Relaxed structures from a DFT study of an adlayer of AlF on Al-terminated Al3Ta(110)

They can include metastable forms and reference structures, such as a clean host or a free molecule. Learned potentials proposed many of the starting structures, and made any amorphous part.

A slab (Al67FTa18), relaxed in rev-vdW-DF2 with the first 48 atoms held:
86
Lattice="10.8783 0 0 -2.7196 12.8247 0 0 0 25" pbc="T T F"
Al 1.36 2.138 6
Al 4.079 2.138 6
Al 6.799 2.138 6
Al 9.518 2.138 6
Al -1.36 6.412 6
Al 1.36 6.412 6
Al 4.079 6.412 6
Al 6.799 6.412 6
Al -1.36 10.687 6
Al 1.36 10.687 6
Al 4.079 10.687 6
Al 6.799 10.687 6
Al 0 0 7.36
Ta 2.72 0 7.36
Al 5.439 0 7.36
Ta 8.159 0 7.36
Ta 0 4.275 7.36
Al 2.72 4.275 7.36
Ta 5.439 4.275 7.36
Al 8.159 4.275 7.36
Al 0 8.55 7.36
Ta 2.72 8.55 7.36
Al 5.439 8.55 7.36
Ta 8.159 8.55 7.36
Al 1.36 2.138 8.72
Al 4.079 2.138 8.72
Al 6.799 2.138 8.72
Al 9.518 2.138 8.72
Al -1.36 6.412 8.72
Al 1.36 6.412 8.72
Al 4.079 6.412 8.72
Al 6.799 6.412 8.72
Al -1.36 10.687 8.72
Al 1.36 10.687 8.72
Al 4.079 10.687 8.72
Al 6.799 10.687 8.72
Ta 0 0 10.079
Al 2.72 0 10.079
Ta 5.439 0 10.079
Al 8.159 0 10.079
Al 0 4.275 10.079
Ta 2.72 4.275 10.079
Al 5.439 4.275 10.079
Ta 8.159 4.275 10.079
Ta 0 8.55 10.079
Al 2.72 8.55 10.079
Ta 5.439 8.55 10.079
Al 8.159 8.55 10.079
Al 1.358 2.141 11.413
Al 4.078 2.133 11.396
Al 6.801 2.132 11.395
Al 9.519 2.141 11.414
Al -1.36 6.418 11.415
Al 1.361 6.419 11.414
Al 6.793 6.405 11.45
Al -1.36 10.69 11.411
Al 1.358 10.687 11.412
Al 4.078 10.689 11.411
Al 6.803 10.692 11.409
Al 4.083 6.405 11.454
Ta 5.442 4.22 12.783
Ta 0 4.282 12.79
Ta 2.712 8.563 12.766
Ta 8.165 8.567 12.769
Ta -0.005 12.818 12.788
Ta 5.445 12.817 12.789
Al 0.001 0.003 13.009
Al 2.716 4.302 12.993
Al 8.165 4.299 12.993
Al 0 8.558 13.007
Al 5.438 8.577 12.964
Al 2.719 12.807 13.008
Al 4.05 2.095 14.012
Al 6.828 2.096 14.014
Al -1.361 10.691 14.05
Al 1.355 2.143 14.052
Al 9.525 2.14 14.053
Al -1.353 6.43 14.066
Al 1.348 6.43 14.066
Al 1.361 10.688 14.055
Al 4.074 10.687 14.054
Al 6.804 10.69 14.051
Al 4.05 6.567 14.168
Al 6.821 6.553 14.153
Al 5.412 4.594 15.353
F 5.421 4.089 16.945

A slab (Al67FTa18), relaxed in rev-vdW-DF2 with the first 48 atoms held:
86
Lattice="10.8783 0 0 -2.7196 12.8247 0 0 0 25" pbc="T T F"
Al 1.36 2.138 6
Al 4.079 2.138 6
Al 6.799 2.138 6
Al 9.518 2.138 6
Al -1.36 6.412 6
Al 1.36 6.412 6
Al 4.079 6.412 6
Al 6.799 6.412 6
Al -1.36 10.687 6
Al 1.36 10.687 6
Al 4.079 10.687 6
Al 6.799 10.687 6
Al 0 0 7.36
Ta 2.72 0 7.36
Al 5.439 0 7.36
Ta 8.159 0 7.36
Ta 0 4.275 7.36
Al 2.72 4.275 7.36
Ta 5.439 4.275 7.36
Al 8.159 4.275 7.36
Al 0 8.55 7.36
Ta 2.72 8.55 7.36
Al 5.439 8.55 7.36
Ta 8.159 8.55 7.36
Al 1.36 2.138 8.72
Al 4.079 2.138 8.72
Al 6.799 2.138 8.72
Al 9.518 2.138 8.72
Al -1.36 6.412 8.72
Al 1.36 6.412 8.72
Al 4.079 6.412 8.72
Al 6.799 6.412 8.72
Al -1.36 10.687 8.72
Al 1.36 10.687 8.72
Al 4.079 10.687 8.72
Al 6.799 10.687 8.72
Ta 0 0 10.079
Al 2.72 0 10.079
Ta 5.439 0 10.079
Al 8.159 0 10.079
Al 0 4.275 10.079
Ta 2.72 4.275 10.079
Al 5.439 4.275 10.079
Ta 8.159 4.275 10.079
Ta 0 8.55 10.079
Al 2.72 8.55 10.079
Ta 5.439 8.55 10.079
Al 8.159 8.55 10.079
Al 1.364 2.142 11.408
Al 4.079 2.14 11.411
Al 6.798 2.137 11.412
Al 9.517 2.139 11.41
Al -1.358 6.407 11.395
Al 1.36 6.416 11.414
Al 4.078 6.416 11.413
Al 6.797 6.408 11.396
Al 1.36 10.693 11.414
Al 4.081 10.694 11.414
Al -1.366 10.68 11.453
Al 6.803 10.68 11.453
Ta 2.727 0.017 12.769
Ta 8.152 0.013 12.765
Ta 0.005 4.267 12.79
Ta 5.434 4.268 12.788
Ta 8.16 8.493 12.783
Ta 2.719 8.557 12.791
Al 0 0.026 12.964
Al 5.44 0.009 13.006
Al 2.72 4.279 13.009
Al 8.158 4.257 13.008
Al 0.006 8.575 12.993
Al 5.434 8.576 12.992
Al 4.077 2.141 14.05
Al -1.331 6.371 14.013
Al 6.768 6.37 14.013
Al 1.365 2.14 14.05
Al 6.801 2.138 14.055
Al 9.513 2.137 14.053
Al 1.366 6.416 14.052
Al 4.073 6.418 14.052
Al 1.368 10.705 14.065
Al 4.069 10.705 14.065
Al -1.336 10.832 14.161
Al 6.772 10.84 14.165
Al 8.141 8.868 15.354
F 8.13 8.367 16.947

A slab (Al67FTa18), relaxed in rev-vdW-DF2 with the first 48 atoms held:
86
Lattice="10.8783 0 0 -2.7196 12.8247 0 0 0 25" pbc="T T F"
Al 1.36 2.138 6
Al 4.079 2.138 6
Al 6.799 2.138 6
Al 9.518 2.138 6
Al -1.36 6.412 6
Al 1.36 6.412 6
Al 4.079 6.412 6
Al 6.799 6.412 6
Al -1.36 10.687 6
Al 1.36 10.687 6
Al 4.079 10.687 6
Al 6.799 10.687 6
Al 0 0 7.36
Ta 2.72 0 7.36
Al 5.439 0 7.36
Ta 8.159 0 7.36
Ta 0 4.275 7.36
Al 2.72 4.275 7.36
Ta 5.439 4.275 7.36
Al 8.159 4.275 7.36
Al 0 8.55 7.36
Ta 2.72 8.55 7.36
Al 5.439 8.55 7.36
Ta 8.159 8.55 7.36
Al 1.36 2.138 8.72
Al 4.079 2.138 8.72
Al 6.799 2.138 8.72
Al 9.518 2.138 8.72
Al -1.36 6.412 8.72
Al 1.36 6.412 8.72
Al 4.079 6.412 8.72
Al 6.799 6.412 8.72
Al -1.36 10.687 8.72
Al 1.36 10.687 8.72
Al 4.079 10.687 8.72
Al 6.799 10.687 8.72
Ta 0 0 10.079
Al 2.72 0 10.079
Ta 5.439 0 10.079
Al 8.159 0 10.079
Al 0 4.275 10.079
Ta 2.72 4.275 10.079
Al 5.439 4.275 10.079
Ta 8.159 4.275 10.079
Ta 0 8.55 10.079
Al 2.72 8.55 10.079
Ta 5.439 8.55 10.079
Al 8.159 8.55 10.079
Al 1.361 2.14 11.417
Al 4.079 2.14 11.417
Al 6.798 2.139 11.432
Al 9.52 2.138 11.432
Al -1.359 6.411 11.431
Al 1.361 6.41 11.417
Al 4.078 6.41 11.417
Al 6.798 6.412 11.432
Al -1.362 10.685 11.417
Al 1.36 10.687 11.412
Al 4.082 10.689 11.417
Al 6.799 10.687 11.42
Ta 8.159 0.007 12.79
Ta 0.003 4.275 12.784
Ta 5.435 4.275 12.783
Al 8.158 4.275 12.776
Ta 8.159 8.544 12.79
Ta 2.719 8.555 12.793
Ta 0.001 12.821 12.793
Al -0.002 0.006 13.013
Al 5.443 0.01 13.018
Al 2.719 4.275 13.028
Al -0.003 8.542 13.016
Al 5.442 8.544 13.014
Al 1.368 2.141 14.059
Al 4.071 2.142 14.058
Al 6.831 2.171 14.131
Al 9.49 2.164 14.126
Al 1.369 6.41 14.058
Al 4.072 6.409 14.059
Al 6.829 6.383 14.129
Al 9.488 6.384 14.129
Al -1.366 10.683 14.057
Al 1.36 10.688 14.052
Al 4.086 10.693 14.057
Al 6.799 10.688 14.064
Al 8.173 4.277 15.531
F 8.213 4.275 17.21

A slab (Al67FTa18), relaxed in rev-vdW-DF2 with the first 48 atoms held:
86
Lattice="10.8783 0 0 -2.7196 12.8247 0 0 0 25" pbc="T T F"
Al 1.36 2.138 6
Al 4.079 2.138 6
Al 6.799 2.138 6
Al 9.518 2.138 6
Al -1.36 6.412 6
Al 1.36 6.412 6
Al 4.079 6.412 6
Al 6.799 6.412 6
Al -1.36 10.687 6
Al 1.36 10.687 6
Al 4.079 10.687 6
Al 6.799 10.687 6
Al 0 0 7.36
Ta 2.72 0 7.36
Al 5.439 0 7.36
Ta 8.159 0 7.36
Ta 0 4.275 7.36
Al 2.72 4.275 7.36
Ta 5.439 4.275 7.36
Al 8.159 4.275 7.36
Al 0 8.55 7.36
Ta 2.72 8.55 7.36
Al 5.439 8.55 7.36
Ta 8.159 8.55 7.36
Al 1.36 2.138 8.72
Al 4.079 2.138 8.72
Al 6.799 2.138 8.72
Al 9.518 2.138 8.72
Al -1.36 6.412 8.72
Al 1.36 6.412 8.72
Al 4.079 6.412 8.72
Al 6.799 6.412 8.72
Al -1.36 10.687 8.72
Al 1.36 10.687 8.72
Al 4.079 10.687 8.72
Al 6.799 10.687 8.72
Ta 0 0 10.079
Al 2.72 0 10.079
Ta 5.439 0 10.079
Al 8.159 0 10.079
Al 0 4.275 10.079
Ta 2.72 4.275 10.079
Al 5.439 4.275 10.079
Ta 8.159 4.275 10.079
Ta 0 8.55 10.079
Al 2.72 8.55 10.079
Ta 5.439 8.55 10.079
Al 8.159 8.55 10.079
Al 1.36 2.136 11.431
Al 4.08 2.135 11.417
Al 6.797 2.135 11.417
Al 9.517 2.137 11.432
Al -1.36 6.412 11.419
Al 1.358 6.411 11.416
Al 4.079 6.412 11.412
Al 6.801 6.414 11.417
Al -1.359 10.688 11.432
Al 1.361 10.69 11.417
Al 4.078 10.69 11.417
Al 6.798 10.689 11.432
Al -0.001 0 12.776
Ta 2.723 0 12.784
Ta 8.154 0 12.783
Ta 0 4.268 12.79
Ta 5.438 4.279 12.793
Ta 2.721 8.545 12.793
Ta 8.159 8.556 12.79
Al 5.439 0 13.027
Al 2.717 4.266 13.016
Al 8.161 4.268 13.014
Al -0.002 8.555 13.013
Al 5.443 8.559 13.017
Al 1.329 2.108 14.129
Al 4.089 2.134 14.058
Al 6.792 2.134 14.059
Al 9.549 2.107 14.129
Al -1.36 6.412 14.064
Al 1.353 6.407 14.057
Al 4.08 6.412 14.052
Al 6.806 6.417 14.057
Al -1.389 10.714 14.127
Al 1.368 10.69 14.059
Al 4.071 10.691 14.058
Al 6.831 10.72 14.131
Al 0.015 0.001 15.534
F 0.05 0 17.213

A slab (Al69F3Ta18), relaxed in rev-vdW-DF2 with the first 48 atoms held:
90
Lattice="10.8783 0 0 -2.7196 12.8247 0 0 0 25" pbc="T T F"
Al 1.36 2.138 6
Al 4.079 2.138 6
Al 6.799 2.138 6
Al 9.518 2.138 6
Al -1.36 6.412 6
Al 1.36 6.412 6
Al 4.079 6.412 6
Al 6.799 6.412 6
Al -1.36 10.687 6
Al 1.36 10.687 6
Al 4.079 10.687 6
Al 6.799 10.687 6
Al 0 0 7.36
Ta 2.72 0 7.36
Al 5.439 0 7.36
Ta 8.159 0 7.36
Ta 0 4.275 7.36
Al 2.72 4.275 7.36
Ta 5.439 4.275 7.36
Al 8.159 4.275 7.36
Al 0 8.55 7.36
Ta 2.72 8.55 7.36
Al 5.439 8.55 7.36
Ta 8.159 8.55 7.36
Al 1.36 2.138 8.72
Al 4.079 2.138 8.72
Al 6.799 2.138 8.72
Al 9.518 2.138 8.72
Al -1.36 6.412 8.72
Al 1.36 6.412 8.72
Al 4.079 6.412 8.72
Al 6.799 6.412 8.72
Al -1.36 10.687 8.72
Al 1.36 10.687 8.72
Al 4.079 10.687 8.72
Al 6.799 10.687 8.72
Ta 0 0 10.079
Al 2.72 0 10.079
Ta 5.439 0 10.079
Al 8.159 0 10.079
Al 0 4.275 10.079
Ta 2.72 4.275 10.079
Al 5.439 4.275 10.079
Ta 8.159 4.275 10.079
Ta 0 8.55 10.079
Al 2.72 8.55 10.079
Ta 5.439 8.55 10.079
Al 8.159 8.55 10.079
Al 4.081 2.131 11.403
Al 9.527 2.146 11.409
Al 6.814 2.15 11.432
Al 1.347 6.413 11.413
Al 4.073 6.415 11.412
Al 6.789 6.417 11.416
Al 9.508 6.418 11.417
Al -1.358 10.691 11.438
Al 1.366 10.683 11.386
Al 4.096 10.68 11.418
Al 6.808 10.689 11.394
Al 1.367 2.127 11.543
Al 5.507 0.012 12.754
Ta 8.198 -0.001 12.769
Ta -0.043 4.295 12.78
Ta 5.416 4.28 12.771
Ta 2.711 8.542 12.78
Ta 8.143 8.567 12.811
Ta 0.067 12.769 12.783
Al 0.052 0.048 12.979
Al 2.685 4.325 12.982
Al 8.131 4.3 13.012
Al -0.022 8.529 13.016
Al 5.427 8.529 13.013
Al 3.974 2.225 14.035
Al 1.365 10.615 13.998
Al 6.776 10.668 14.005
Al 9.472 2.171 14.058
Al 1.344 6.418 14.066
Al 4.066 6.414 14.066
Al 6.777 6.419 14.067
Al 9.498 6.413 14.065
Al 4.022 10.645 14.108
Al 6.69 2.21 14.15
Al -1.395 10.669 14.169
Al 1.243 2.461 14.478
Al 5.003 0.016 15.436
Al 2.064 0.276 15.41
Al 7.667 0.041 15.468
F -1.406 11.523 15.927
F 3.51 0.118 16.564
F 5.848 12.793 16.883

A slab (Al69F3Ta18), relaxed in rev-vdW-DF2 with the first 48 atoms held:
90
Lattice="10.8783 0 0 -2.7196 12.8247 0 0 0 25" pbc="T T F"
Al 1.36 2.138 6
Al 4.079 2.138 6
Al 6.799 2.138 6
Al 9.518 2.138 6
Al -1.36 6.412 6
Al 1.36 6.412 6
Al 4.079 6.412 6
Al 6.799 6.412 6
Al -1.36 10.687 6
Al 1.36 10.687 6
Al 4.079 10.687 6
Al 6.799 10.687 6
Al 0 0 7.36
Ta 2.72 0 7.36
Al 5.439 0 7.36
Ta 8.159 0 7.36
Ta 0 4.275 7.36
Al 2.72 4.275 7.36
Ta 5.439 4.275 7.36
Al 8.159 4.275 7.36
Al 0 8.55 7.36
Ta 2.72 8.55 7.36
Al 5.439 8.55 7.36
Ta 8.159 8.55 7.36
Al 1.36 2.138 8.72
Al 4.079 2.138 8.72
Al 6.799 2.138 8.72
Al 9.518 2.138 8.72
Al -1.36 6.412 8.72
Al 1.36 6.412 8.72
Al 4.079 6.412 8.72
Al 6.799 6.412 8.72
Al -1.36 10.687 8.72
Al 1.36 10.687 8.72
Al 4.079 10.687 8.72
Al 6.799 10.687 8.72
Ta 0 0 10.079
Al 2.72 0 10.079
Ta 5.439 0 10.079
Al 8.159 0 10.079
Al 0 4.275 10.079
Ta 2.72 4.275 10.079
Al 5.439 4.275 10.079
Ta 8.159 4.275 10.079
Ta 0 8.55 10.079
Al 2.72 8.55 10.079
Ta 5.439 8.55 10.079
Al 8.159 8.55 10.079
Al 1.345 2.131 11.417
Al 4.073 2.134 11.385
Al 6.797 2.141 11.439
Al 9.511 2.14 11.392
Al 1.344 6.425 11.436
Al 4.078 6.407 11.402
Al 9.51 6.421 11.41
Al -1.348 10.687 11.413
Al 1.371 10.689 11.416
Al 4.087 10.695 11.414
Al 6.812 10.691 11.415
Al 6.793 6.402 11.539
Ta 8.174 0.014 12.814
Ta 5.372 4.222 12.782
Ta -0.041 4.269 12.768
Al 2.651 4.29 12.754
Ta 2.748 8.554 12.772
Ta 8.2 8.57 12.78
Ta 0.01 12.819 12.778
Al 8.107 4.324 12.981
Al 0.029 8.574 13.01
Al 5.475 8.601 12.984
Al -2.705 12.81 13.01
Al 2.739 12.801 13.023
Al 4.074 2.069 13.996
Al 9.538 2.118 14.001
Al 4.185 6.502 14.033
Al 1.417 2.1 14.106
Al -1.307 6.449 14.061
Al -1.336 10.688 14.06
Al 1.378 10.685 14.071
Al 4.091 10.69 14.066
Al 6.82 10.703 14.066
Al 6.829 2.118 14.169
Al 1.47 6.487 14.161
Al 6.918 6.734 14.475
Al 3.142 4.3 15.437
Al 6.089 4.55 15.408
Al 0.477 4.327 15.469
F 6.841 2.97 15.926
F 4.645 4.397 16.561
F -0.422 4.228 16.882

A slab (Al72F6Ta18), relaxed in rev-vdW-DF2 with the first 48 atoms held:
96
Lattice="10.8783 0 0 -2.7196 12.8247 0 0 0 25" pbc="T T F"
Al 1.36 2.138 6
Al 4.079 2.138 6
Al 6.799 2.138 6
Al 9.518 2.138 6
Al -1.36 6.412 6
Al 1.36 6.412 6
Al 4.079 6.412 6
Al 6.799 6.412 6
Al -1.36 10.687 6
Al 1.36 10.687 6
Al 4.079 10.687 6
Al 6.799 10.687 6
Al 0 0 7.36
Ta 2.72 0 7.36
Al 5.439 0 7.36
Ta 8.159 0 7.36
Ta 0 4.275 7.36
Al 2.72 4.275 7.36
Ta 5.439 4.275 7.36
Al 8.159 4.275 7.36
Al 0 8.55 7.36
Ta 2.72 8.55 7.36
Al 5.439 8.55 7.36
Ta 8.159 8.55 7.36
Al 1.36 2.138 8.72
Al 4.079 2.138 8.72
Al 6.799 2.138 8.72
Al 9.518 2.138 8.72
Al -1.36 6.412 8.72
Al 1.36 6.412 8.72
Al 4.079 6.412 8.72
Al 6.799 6.412 8.72
Al -1.36 10.687 8.72
Al 1.36 10.687 8.72
Al 4.079 10.687 8.72
Al 6.799 10.687 8.72
Ta 0 0 10.079
Al 2.72 0 10.079
Ta 5.439 0 10.079
Al 8.159 0 10.079
Al 0 4.275 10.079
Ta 2.72 4.275 10.079
Al 5.439 4.275 10.079
Ta 8.159 4.275 10.079
Ta 0 8.55 10.079
Al 2.72 8.55 10.079
Ta 5.439 8.55 10.079
Al 8.159 8.55 10.079
Al 1.363 2.13 11.414
Al 6.791 2.137 11.4
Al 9.531 2.117 11.448
Al -1.337 6.415 11.412
Al 1.383 6.401 11.394
Al 4.091 6.399 11.425
Al -1.368 10.69 11.393
Al 1.364 10.691 11.433
Al 4.075 10.681 11.403
Al 6.794 10.684 11.433
Al 4.079 2.146 11.53
Al 6.81 6.434 11.454
Al 8.208 4.197 12.79
Ta 0.04 4.287 12.77
Ta 5.481 4.314 12.769
Ta 2.749 8.509 12.806
Al 0.058 8.575 12.762
Ta 8.202 8.567 12.838
Ta -0.048 12.802 12.762
Ta 5.4 12.808 12.795
Al 10.836 0.008 13.027
Al 2.767 4.201 12.983
Al 5.456 8.588 12.952
Al 2.673 12.812 12.997
Al 6.7 2.064 14.039
Al 1.292 6.414 14.034
Al 4.018 10.719 14.04
Al -1.382 10.753 14.015
Al 1.296 2.102 14.079
Al 9.457 6.321 14.069
Al 9.418 2.051 14.212
Al 4.063 6.396 14.159
Al 6.741 6.392 14.156
Al 1.29 10.757 14.153
Al 6.743 10.75 14.181
Al 3.954 1.84 14.454
Al 4.827 4.002 15.411
Al -0.394 4.181 15.485
Al 7.439 8.384 15.521
Al -0.499 8.462 15.481
Al 2.135 8.596 15.516
Al 7.816 4.325 15.554
F 3.992 5.542 15.909
F 6.713 9.976 15.976
F 6.255 4.097 16.585
F 8.888 8.473 16.644
F 0.531 4.323 16.876
F 3.1 8.591 16.886

A slab (Al72F6Ta18), relaxed in rev-vdW-DF2 with the first 48 atoms held:
96
Lattice="10.8783 0 0 -2.7196 12.8247 0 0 0 25" pbc="T T F"
Al 1.36 2.138 6
Al 4.079 2.138 6
Al 6.799 2.138 6
Al 9.518 2.138 6
Al -1.36 6.412 6
Al 1.36 6.412 6
Al 4.079 6.412 6
Al 6.799 6.412 6
Al -1.36 10.687 6
Al 1.36 10.687 6
Al 4.079 10.687 6
Al 6.799 10.687 6
Al 0 0 7.36
Ta 2.72 0 7.36
Al 5.439 0 7.36
Ta 8.159 0 7.36
Ta 0 4.275 7.36
Al 2.72 4.275 7.36
Ta 5.439 4.275 7.36
Al 8.159 4.275 7.36
Al 0 8.55 7.36
Ta 2.72 8.55 7.36
Al 5.439 8.55 7.36
Ta 8.159 8.55 7.36
Al 1.36 2.138 8.72
Al 4.079 2.138 8.72
Al 6.799 2.138 8.72
Al 9.518 2.138 8.72
Al -1.36 6.412 8.72
Al 1.36 6.412 8.72
Al 4.079 6.412 8.72
Al 6.799 6.412 8.72
Al -1.36 10.687 8.72
Al 1.36 10.687 8.72
Al 4.079 10.687 8.72
Al 6.799 10.687 8.72
Ta 0 0 10.079
Al 2.72 0 10.079
Ta 5.439 0 10.079
Al 8.159 0 10.079
Al 0 4.275 10.079
Ta 2.72 4.275 10.079
Al 5.439 4.275 10.079
Ta 8.159 4.275 10.079
Ta 0 8.55 10.079
Al 2.72 8.55 10.079
Ta 5.439 8.55 10.079
Al 8.159 8.55 10.079
Al 4.084 6.418 11.339
Al 1.35 2.129 11.412
Al 6.787 2.142 11.413
Al 9.522 2.128 11.447
Al -1.345 6.411 11.438
Al 6.808 6.421 11.424
Al -1.366 10.682 11.412
Al 1.349 10.675 11.411
Al 4.077 10.693 11.42
Al 6.804 10.698 11.405
Al 4.074 2.138 11.508
Al 1.365 6.401 11.494
Ta 0.002 4.263 12.731
Al 8.175 4.24 12.824
Ta 5.416 4.318 12.769
Ta 2.761 8.566 12.799
Al 5.463 8.616 12.786
Ta 8.156 8.555 12.811
Ta -0.032 12.799 12.774
Ta 5.418 12.822 12.78
Al 10.862 0.004 13.019
Al 2.687 4.19 12.965
Al 2.688 12.807 12.992
Al 0.024 8.525 13.061
Al 4.013 6.366 13.878
Al 1.316 2.083 14.08
Al 6.742 2.061 14.083
Al 6.732 6.409 14.1
Al 9.485 6.396 14.149
Al -1.357 10.7 14.051
Al 1.334 10.696 14.063
Al 4.061 10.715 14.107
Al 6.758 10.767 14.081
Al 9.446 2.104 14.198
Al 1.36 6.47 14.3
Al 4.007 1.887 14.356
Al 4.906 4.006 15.45
Al -0.168 4.252 15.455
Al 7.392 8.555 15.518
Al 8.042 4.3 15.583
Al 4.717 8.369 15.555
F 6.401 4.156 16.534
F 3.788 4.829 16.632
F 1.066 4.333 16.711
Al 2.322 5.981 16.701
F 3.637 7.513 16.707
F 8.316 8.615 16.914
F 1.935 6.276 18.291

A slab (Al72F6Ta18), relaxed in rev-vdW-DF2 with the first 48 atoms held:
96
Lattice="10.8783 0 0 -2.7196 12.8247 0 0 0 25" pbc="T T F"
Al 1.36 2.138 6
Al 4.079 2.138 6
Al 6.799 2.138 6
Al 9.518 2.138 6
Al -1.36 6.412 6
Al 1.36 6.412 6
Al 4.079 6.412 6
Al 6.799 6.412 6
Al -1.36 10.687 6
Al 1.36 10.687 6
Al 4.079 10.687 6
Al 6.799 10.687 6
Al 0 0 7.36
Ta 2.72 0 7.36
Al 5.439 0 7.36
Ta 8.159 0 7.36
Ta 0 4.275 7.36
Al 2.72 4.275 7.36
Ta 5.439 4.275 7.36
Al 8.159 4.275 7.36
Al 0 8.55 7.36
Ta 2.72 8.55 7.36
Al 5.439 8.55 7.36
Ta 8.159 8.55 7.36
Al 1.36 2.138 8.72
Al 4.079 2.138 8.72
Al 6.799 2.138 8.72
Al 9.518 2.138 8.72
Al -1.36 6.412 8.72
Al 1.36 6.412 8.72
Al 4.079 6.412 8.72
Al 6.799 6.412 8.72
Al -1.36 10.687 8.72
Al 1.36 10.687 8.72
Al 4.079 10.687 8.72
Al 6.799 10.687 8.72
Ta 0 0 10.079
Al 2.72 0 10.079
Ta 5.439 0 10.079
Al 8.159 0 10.079
Al 0 4.275 10.079
Ta 2.72 4.275 10.079
Al 5.439 4.275 10.079
Ta 8.159 4.275 10.079
Ta 0 8.55 10.079
Al 2.72 8.55 10.079
Ta 5.439 8.55 10.079
Al 8.159 8.55 10.079
Al 1.359 2.143 11.421
Al 9.516 2.139 11.42
Al 1.362 6.423 11.399
Al 4.08 6.411 11.416
Al 6.796 6.404 11.415
Al 9.514 6.417 11.394
Al -1.358 10.688 11.397
Al 1.36 10.687 11.446
Al 4.076 10.682 11.445
Al 6.792 10.686 11.392
Al 4.075 2.13 11.452
Al 6.798 2.127 11.451
Ta -0.016 12.819 12.746
Ta 5.444 12.813 12.746
Ta -0.007 4.299 12.79
Ta 5.439 4.276 12.773
Ta 2.72 8.53 12.767
Ta 8.152 8.537 12.792
Al 10.875 0.006 12.937
Al 2.713 12.806 12.938
Al 2.726 4.291 12.974
Al 8.146 4.285 12.967
Al 5.435 8.547 13.024
Al -0.002 8.557 13.024
Al 9.503 6.439 14.021
Al 1.385 6.451 14.028
Al -1.38 10.672 14.018
Al 6.81 10.676 14.011
Al 1.377 2.094 14.1
Al 9.483 2.085 14.095
Al 4.083 6.413 14.068
Al 6.774 6.403 14.061
Al 4.069 2.191 14.197
Al 6.795 2.189 14.198
Al 1.342 10.632 14.171
Al 4.08 10.629 14.169
Al -0.029 3.938 15.413
Al 3.155 0.004 15.507
Al 7.695 0.001 15.507
Al -0.011 1.094 16.449
Al 5.423 1.369 16.401
Al 2.71 11.427 16.38
F 1.502 0.009 16.472
F 9.351 0.009 16.466
F -0.055 4.738 16.873
F 5.431 2.208 17.844
F 2.714 10.584 17.822
F -0.013 1.707 17.99

A slab (Al72F6Ta18), relaxed in rev-vdW-DF2 with the first 48 atoms held:
96
Lattice="10.8783 0 0 -2.7196 12.8247 0 0 0 25" pbc="T T F"
Al 1.36 2.138 6
Al 4.079 2.138 6
Al 6.799 2.138 6
Al 9.518 2.138 6
Al -1.36 6.412 6
Al 1.36 6.412 6
Al 4.079 6.412 6
Al 6.799 6.412 6
Al -1.36 10.687 6
Al 1.36 10.687 6
Al 4.079 10.687 6
Al 6.799 10.687 6
Al 0 0 7.36
Ta 2.72 0 7.36
Al 5.439 0 7.36
Ta 8.159 0 7.36
Ta 0 4.275 7.36
Al 2.72 4.275 7.36
Ta 5.439 4.275 7.36
Al 8.159 4.275 7.36
Al 0 8.55 7.36
Ta 2.72 8.55 7.36
Al 5.439 8.55 7.36
Ta 8.159 8.55 7.36
Al 1.36 2.138 8.72
Al 4.079 2.138 8.72
Al 6.799 2.138 8.72
Al 9.518 2.138 8.72
Al -1.36 6.412 8.72
Al 1.36 6.412 8.72
Al 4.079 6.412 8.72
Al 6.799 6.412 8.72
Al -1.36 10.687 8.72
Al 1.36 10.687 8.72
Al 4.079 10.687 8.72
Al 6.799 10.687 8.72
Ta 0 0 10.079
Al 2.72 0 10.079
Ta 5.439 0 10.079
Al 8.159 0 10.079
Al 0 4.275 10.079
Ta 2.72 4.275 10.079
Al 5.439 4.275 10.079
Ta 8.159 4.275 10.079
Ta 0 8.55 10.079
Al 2.72 8.55 10.079
Ta 5.439 8.55 10.079
Al 8.159 8.55 10.079
Al 1.365 2.142 11.399
Al 4.085 2.129 11.45
Al 6.81 2.131 11.438
Al -1.358 6.418 11.429
Al 1.364 6.419 11.396
Al 4.085 6.415 11.438
Al 6.798 6.409 11.403
Al -1.36 10.68 11.414
Al 1.35 10.687 11.433
Al 4.075 10.686 11.433
Al 6.786 10.681 11.405
Al 9.52 2.147 11.456
Ta 2.695 0.022 12.747
Ta 8.154 0.005 12.759
Ta 0.021 4.302 12.79
Al 2.756 4.282 12.788
Ta 5.459 4.27 12.752
Ta 2.708 8.542 12.796
Ta 8.14 8.524 12.813
Al 2.707 12.816 12.937
Al 8.149 12.796 12.94
Al 8.163 4.313 12.951
Al 5.416 8.536 13.037
Al -0.013 8.546 13.057
Al 1.357 2.146 14.034
Al 1.384 6.43 14.032
Al 6.734 6.406 14.035
Al 6.794 10.649 14.042
Al 4.058 10.633 14.123
Al -1.366 10.656 14.056
Al 1.345 10.655 14.138
Al 9.513 2.085 14.211
Al 4.068 2.22 14.237
Al 6.755 2.182 14.16
Al 4.046 6.349 14.171
Al 9.46 6.457 14.157
Al -0.481 4.193 15.436
Al 2.935 0.024 15.489
Al 7.684 0.005 15.486
Al 2.539 4.277 15.594
F 9.478 5.661 15.948
F 1.3 0.104 16.486
Al 5.314 0.751 16.466
Al -0.232 1.134 16.464
F 0.845 4.292 16.626
F 6.534 12.766 16.568
F 5.342 1.488 17.974
F -0.174 1.847 17.967
